Relaxed structures: Fm-3m CaS(100) on P21/c Ca3WO6(001)

2 cells of CaS(100) on 1 of Ca3WO6(001), with [010] along [100]; the film is strained by +2.2% and −2.9% in the plane and +0.4% along its normal. The learned potential PET-MAD placed the film on the substrate, for up to three pairs of terminations. DFT then relaxed up to 6 Å on each side of the interface, with the rest of the substrate held and the rest of the film rigid, and the same atoms of each slab alone.

The interface (29 Ca, 30 O, 14 S and 5 W atoms), relaxed in r2SCAN+rVV10:
78
Lattice="5.5181 0 0 0 5.8114 0 0 0 51.2" pbc="T T F"
O 0.948 4.418 6.525
O 1.636 1.131 7.055
Ca 2.792 3.073 7.094
W 0.288 5.799 7.493
O 4.601 1.487 7.687
O 4.194 4.713 7.799
Ca 3.065 0.414 9.154
Ca 5.452 3.156 9.214
O 0.895 5.412 9.164
O 2.243 2.666 9.399
O 3.798 4.499 10.693
O 4.402 1.844 10.774
W 2.839 2.919 11.209
Ca 0.091 5.791 11.283
O 1.284 3.922 11.63
O 1.936 1.302 11.792
O 3.485 3.217 13.021
Ca 0.178 2.558 13.169
Ca 2.752 5.464 13.266
O 4.964 0.311 13.414
O 0.994 4.208 14.643
O 1.647 1.016 14.805
W 0.073 0 15.209
Ca 2.833 2.906 15.209
O 4.019 4.796 15.613
O 4.671 1.604 15.776
O 0.702 5.5 17.004
Ca 2.913 0.348 17.153
Ca 5.487 3.253 17.249
O 2.18 2.595 17.398
O 3.729 4.51 18.626
O 4.381 1.89 18.788
Ca 0.049 0 19.193
W 2.808 2.906 19.193
O 1.235 3.922 19.597
O 1.887 1.302 19.759
O 3.442 3.225 20.978
Ca 0.123 2.555 21.138
Ca 2.704 5.468 21.239
O 4.933 0.292 21.354
O 0.891 4.175 22.723
O 1.585 0.985 22.814
W 5.471 0.01 23.179
Ca 2.817 2.922 23.171
O 3.853 4.885 23.468
O 4.639 1.662 23.631
Ca 2.663 0.422 24.94
Ca 0.197 3.188 24.967
O 0.411 5.554 25.049
O 2.309 2.618 25.319
Ca 2.674 2.87 27.519
S 5.42 2.868 27.647
S 2.797 5.749 27.62
Ca 0.035 5.782 27.555
S 2.715 2.86 30.443
Ca 2.745 5.768 30.45
S 5.506 5.771 30.416
Ca 5.476 2.865 30.455
Ca 2.731 2.862 33.279
S 5.49 2.862 33.279
S 2.731 5.768 33.279
Ca 5.49 5.768 33.279
S 2.731 2.862 36.133
Ca 5.49 2.862 36.133
Ca 2.731 5.768 36.133
S 5.49 5.768 36.133
Ca 2.731 2.862 38.987
S 5.49 2.862 38.987
S 2.731 5.768 38.987
Ca 5.49 5.768 38.987
S 2.732 2.862 41.813
Ca 5.491 2.863 41.848
Ca 2.732 5.769 41.848
S 5.491 5.768 41.813
Ca 2.734 2.861 44.61
Ca 5.493 5.767 44.61
S 5.493 2.862 44.693
S 2.734 5.768 44.693

The strained slab of Fm-3m CaS(100) alone (14 Ca and 14 S atoms), relaxed in r2SCAN+rVV10:
28
Lattice="5.5181 0 0 0 5.8114 0 0 0 30.24" pbc="T T F"
S 5.486 2.865 6.558
S 2.727 5.771 6.558
Ca 2.727 2.864 6.653
Ca 5.486 5.77 6.653
S 2.726 2.865 9.434
Ca 5.485 2.865 9.412
Ca 2.726 5.771 9.412
S 5.485 5.771 9.434
Ca 2.725 2.866 12.266
S 5.484 2.866 12.266
S 2.725 5.772 12.266
Ca 5.484 5.772 12.266
S 2.725 2.866 15.12
Ca 5.484 2.866 15.12
Ca 2.725 5.772 15.12
S 5.484 5.772 15.12
Ca 2.725 2.866 17.974
S 5.484 2.866 17.974
S 2.725 5.772 17.974
Ca 5.484 5.772 17.974
S 2.726 2.866 20.8
Ca 5.486 2.867 20.835
Ca 2.727 5.773 20.835
S 5.485 5.771 20.8
Ca 2.728 2.865 23.597
Ca 5.487 5.77 23.597
S 5.488 2.866 23.68
S 2.729 5.771 23.68

The interface (29 Ca, 30 O, 14 S and 5 W atoms), relaxed in r2SCAN+rVV10:
78
Lattice="5.5181 0 0 0 5.8114 0 0 0 51.2" pbc="T T F"
O 0.672 5.48 6.75
Ca 2.68 0.311 7.09
O 2.389 2.595 7.072
Ca 0.253 3.37 7.115
O 3.769 4.553 8.366
O 4.558 1.985 8.549
Ca 0.073 0.022 8.878
W 2.929 2.909 8.872
O 1.299 3.881 9.255
O 2.031 1.234 9.355
O 3.476 3.202 10.7
Ca 0.183 2.562 10.826
Ca 2.757 5.456 10.925
O 4.964 0.319 11.085
O 0.994 4.208 12.302
O 1.647 1.016 12.464
W 0.073 0 12.869
Ca 2.833 2.906 12.869
O 4.019 4.796 13.273
O 4.671 1.604 13.435
O 0.702 5.5 14.663
Ca 2.913 0.348 14.812
Ca 5.487 3.253 14.909
O 2.18 2.595 15.057
O 3.729 4.51 16.286
O 4.381 1.89 16.448
Ca 0.049 0 16.852
W 2.808 2.906 16.852
O 1.235 3.922 17.256
O 1.887 1.302 17.418
O 3.436 3.217 18.647
Ca 0.129 2.558 18.796
Ca 2.703 5.464 18.892
O 4.915 0.311 19.041
O 0.945 4.208 20.269
O 1.589 1.019 20.411
W 0.033 0.003 20.843
Ca 2.795 2.894 20.792
O 3.989 4.773 21.284
O 4.611 1.59 21.405
O 0.676 5.519 22.636
Ca 2.906 0.32 22.848
O 2.099 2.604 22.935
Ca 5.39 3.279 22.9
O 3.691 4.432 24.342
O 4.288 1.88 24.351
W 2.658 2.876 24.679
Ca 0.081 0.076 24.835
O 1.04 3.747 25.075
O 2.038 1.166 25.221
Ca 0.231 3.154 27.241
Ca 2.793 0.322 27.284
S 3.017 3.211 27.31
S 0.026 0.244 27.52
Ca 0.109 0.267 30.244
S 2.864 0.28 30.189
S 0.152 3.173 30.171
Ca 2.909 3.182 30.194
S 0.129 0.274 33.038
Ca 2.888 0.274 33.038
Ca 0.129 3.179 33.038
S 2.888 3.179 33.038
Ca 0.129 0.274 35.892
S 2.888 0.274 35.892
S 0.129 3.179 35.892
Ca 2.888 3.179 35.892
S 0.129 0.274 38.746
Ca 2.888 0.274 38.746
Ca 0.129 3.179 38.746
S 2.888 3.179 38.746
Ca 0.13 0.275 41.607
S 2.889 0.274 41.572
S 0.13 3.179 41.572
Ca 2.889 3.18 41.607
Ca 2.891 0.272 44.369
Ca 0.132 3.178 44.369
S 0.133 0.274 44.453
S 2.892 3.179 44.453
